Relaxed structures from a DFT study of BHCl adsorbed on Ni(111)

They can include metastable forms and reference structures, such as a clean host or a free molecule. Learned potentials proposed many of the starting structures, and made any amorphous part.

A slab (BClHNi64, net moment 38.6 μB), relaxed in rev-vdW-DF2 with the first 32 atoms held:
67
Lattice="9.8909 0 0 -4.9455 8.5658 0 0 0 22.5" pbc="T T F"
Ni 0 0 6
Ni 2.473 0 6
Ni 4.946 0 6
Ni 7.418 0 6
Ni -1.236 2.141 6
Ni 1.236 2.141 6
Ni 3.709 2.141 6
Ni 6.182 2.141 6
Ni -2.473 4.283 6
Ni 0 4.283 6
Ni 2.473 4.283 6
Ni 4.946 4.283 6
Ni -3.709 6.424 6
Ni -1.236 6.424 6
Ni 1.236 6.424 6
Ni 3.709 6.424 6
Ni 0 1.428 8.019
Ni 2.473 1.428 8.019
Ni 4.946 1.428 8.019
Ni 7.418 1.428 8.019
Ni -1.236 3.569 8.019
Ni 1.236 3.569 8.019
Ni 3.709 3.569 8.019
Ni 6.182 3.569 8.019
Ni -2.473 5.71 8.019
Ni 0 5.71 8.019
Ni 2.473 5.71 8.019
Ni 4.946 5.71 8.019
Ni -3.709 7.852 8.019
Ni -1.236 7.852 8.019
Ni 1.236 7.852 8.019
Ni 3.709 7.852 8.019
Ni 1.241 0.713 10.03
Ni 3.715 0.711 10.031
Ni 6.187 0.711 10.031
Ni 8.659 0.711 10.032
Ni 0.009 2.856 10.027
Ni 2.475 2.856 10.027
Ni 4.949 2.856 10.03
Ni 7.426 2.856 10.031
Ni -1.225 4.996 10.035
Ni 1.241 4.996 10.031
Ni 3.708 4.995 10.034
Ni 6.187 4.995 10.033
Ni -2.463 7.135 10.031
Ni 0.011 7.133 10.043
Ni 2.47 7.131 10.044
Ni 4.945 7.135 10.031
Ni 0.008 0.003 12.029
Ni 2.476 0.003 12.029
Ni 4.942 0.021 12.026
Ni 7.433 0.021 12.027
Ni -1.229 2.146 12.026
Ni 1.243 2.131 12.022
Ni 3.715 2.147 12.026
Ni 6.189 2.149 12.028
Ni -2.466 4.281 12.031
Ni 4.952 4.28 12.031
Ni -3.703 6.424 12.028
Ni -1.257 6.429 12.028
Ni 3.742 6.428 12.029
Ni 0.002 4.269 12.076
Ni 2.485 4.271 12.073
Ni 1.243 6.455 12.103
B 1.243 5.065 13.469
H 1.244 6.459 13.648
Cl 1.246 4.432 15.11

A slab (BClHNi64, net moment 38.6 μB), relaxed in rev-vdW-DF2 with the first 32 atoms held:
67
Lattice="9.8909 0 0 -4.9455 8.5658 0 0 0 22.5" pbc="T T F"
Ni 0 0 6
Ni 2.473 0 6
Ni 4.946 0 6
Ni 7.418 0 6
Ni -1.236 2.141 6
Ni 1.236 2.141 6
Ni 3.709 2.141 6
Ni 6.182 2.141 6
Ni -2.473 4.283 6
Ni 0 4.283 6
Ni 2.473 4.283 6
Ni 4.946 4.283 6
Ni -3.709 6.424 6
Ni -1.236 6.424 6
Ni 1.236 6.424 6
Ni 3.709 6.424 6
Ni 0 1.428 8.019
Ni 2.473 1.428 8.019
Ni 4.946 1.428 8.019
Ni 7.418 1.428 8.019
Ni -1.236 3.569 8.019
Ni 1.236 3.569 8.019
Ni 3.709 3.569 8.019
Ni 6.182 3.569 8.019
Ni -2.473 5.71 8.019
Ni 0 5.71 8.019
Ni 2.473 5.71 8.019
Ni 4.946 5.71 8.019
Ni -3.709 7.852 8.019
Ni -1.236 7.852 8.019
Ni 1.236 7.852 8.019
Ni 3.709 7.852 8.019
Ni 1.238 0.713 10.031
Ni 3.714 0.716 10.031
Ni 6.183 0.714 10.024
Ni 8.655 0.713 10.03
Ni 0.001 2.856 10.031
Ni 2.479 2.856 10.033
Ni 4.951 2.857 10.041
Ni 7.418 2.855 10.034
Ni -1.236 4.996 10.024
Ni 1.241 4.996 10.03
Ni 3.721 4.99 10.048
Ni 6.183 4.991 10.041
Ni -2.472 7.133 10.031
Ni 0 7.138 10.031
Ni 2.475 7.135 10.031
Ni 4.948 7.133 10.033
Ni 0 0.003 12.029
Ni 2.474 -0.001 12.027
Ni 4.949 0.005 12.025
Ni 7.413 0.007 12.025
Ni -1.222 2.133 12.031
Ni 1.234 2.14 12.029
Ni 3.691 2.123 12.03
Ni -0.009 4.284 12.025
Ni 2.449 4.287 12.026
Ni -3.702 6.45 12.03
Ni -1.239 6.419 12.025
Ni 1.228 6.429 12.029
Ni 3.694 6.443 12.026
Ni 6.194 2.14 12.077
Ni -2.465 4.273 12.077
Ni 4.918 4.299 12.117
B 6.136 3.594 13.485
H 4.942 4.284 13.668
Cl 6.709 3.264 15.117
